Relaxed crystal structures

Zn4In2O7 (P63/mmc), relaxed in r2SCAN+rVV10:
{"group": "P6_3/mmc", "cell": {"a": 3.38, "c": 32.871}, "sites": [["Zn", "4e", 0, 0, 0.1665], ["Zn", "4f", "1/3", "2/3", 0.0907], ["In", "2a", 0, 0, 0], ["In", "2c", "1/3", "2/3", 0.25], ["O", "2b", 0, 0, 0.25], ["O", "4e", 0, 0, 0.1071], ["O", "4f", "1/3", "2/3", 0.0314], ["O", "4f", "1/3", "2/3", 0.1835]]}

Zn2PdO3 (Immm), relaxed in r2SCAN+rVV10:
{"group": "Immm", "cell": {"a": 3.465, "b": 4.224, "c": 9.989}, "sites": [["Pd", "2a", 0, 0, 0], ["O", "2d", 0, 0.5, 0], ["O", "4i", 0, 0, 0.203], ["Zn", "4j", 0, 0.5, 0.197]]}

ZnSnO2 (Cmc21), relaxed in r2SCAN+rVV10:
{"group": "Cmc2_1", "cell": {"a": 3.358, "b": 14.573, "c": 5.034}, "sites": [["Zn", "4a", 0, 0.0558, 0], ["O", "4a", 0, 0.0781, 0.3909], ["O", "4a", 0, 0.5986, 0.8622], ["Sn", "4a", 0, 0.6638, 0.5044]]}

ZnSn2O3 (Imm2), relaxed in r2SCAN+rVV10:
{"group": "Imm2", "cell": {"a": 3.256, "b": 14.502, "c": 4.343}, "sites": [["Zn", "2a", 0, 0, 0], ["O", "2b", 0, 0.5, 0.767], ["O", "4d", 0, 0.1069, 0.738], ["Sn", "4d", 0, 0.6414, 0.9589]]}

ZnSnO2 (Pmn21), relaxed in r2SCAN+rVV10:
{"group": "Pmn2_1", "cell": {"a": 3.244, "b": 8.742, "c": 4.464}, "sites": [["Zn", "2a", 0, 0.0844, 0], ["O", "2a", 0, 0.8978, 0.7514], ["O", "2a", 0, 0.2525, 0.7193], ["Sn", "2a", 0, 0.6745, 0.9614]]}

ZnSb2O4 (C2/m), relaxed in r2SCAN+rVV10:
{"group": "C2/m", "cell": {"a": 15.09, "b": 3.227, "c": 4.803, "beta": 108.35}, "sites": [["Zn", "2a", 0, 0, 0], ["Sb", "4i", 0.6529, 0, 0.6327], ["O", "4i", 0.5728, 0, 0.2384], ["O", "4i", 0.0953, 0, 0.7555]]}

ZnSnO2 (P42/m), relaxed in r2SCAN+rVV10:
{"group": "P4_2/m", "cell": {"a": 8.625, "c": 3.192}, "sites": [["Zn", "4j", 0.2367, 0.048, 0], ["O", "4j", 0.0894, 0.228, 0], ["O", "4j", 0.4437, 0.1391, 0], ["Sn", "4j", 0.2438, 0.4419, 0]]}

ZnSnO2 (Pca21), relaxed in r2SCAN+rVV10:
{"group": "Pca2_1", "cell": {"a": 5.561, "b": 8.732, "c": 5.175}, "sites": [["Zn", "4a", 0.0632, 0.0869, 0], ["O", "4a", 0.0986, 0.1017, 0.3817], ["O", "4a", 0.8716, 0.2491, 0.8473], ["Sn", "4a", 0.9618, 0.3242, 0.4809]]}

Zn4As8O7 (P3), relaxed in r2SCAN+rVV10:
{"group": "P3", "cell": {"a": 6.141, "c": 11.357}, "sites": [["As", "1a", 0, 0, 0], ["O", "3d", 0.3003, 0.1464, 0.0708], ["O", "1b", "1/3", "2/3", 0.1348], ["Zn", "3d", 0.5054, 0.4869, 0.1291], ["Zn", "1b", "1/3", "2/3", 0.3199], ["O", "3d", 0.5146, 0.4745, 0.3063], ["As", "1c", "2/3", "1/3", 0.3827], ["As", "3d", 0.3259, -0.0052, 0.6277], ["As", "3d", 0.6627, 0.0035, 0.7487]]}

ZnSnO2 (Pnnm), relaxed in r2SCAN+rVV10:
{"group": "Pnnm", "cell": {"a": 14.662, "b": 5.091, "c": 3.327}, "sites": [["Zn", "4g", 0.0561, 0.765, 0], ["O", "4g", 0.0794, 0.1619, 0], ["O", "4g", 0.4001, 0.1344, 0], ["Sn", "4g", 0.3357, 0.7785, 0]]}
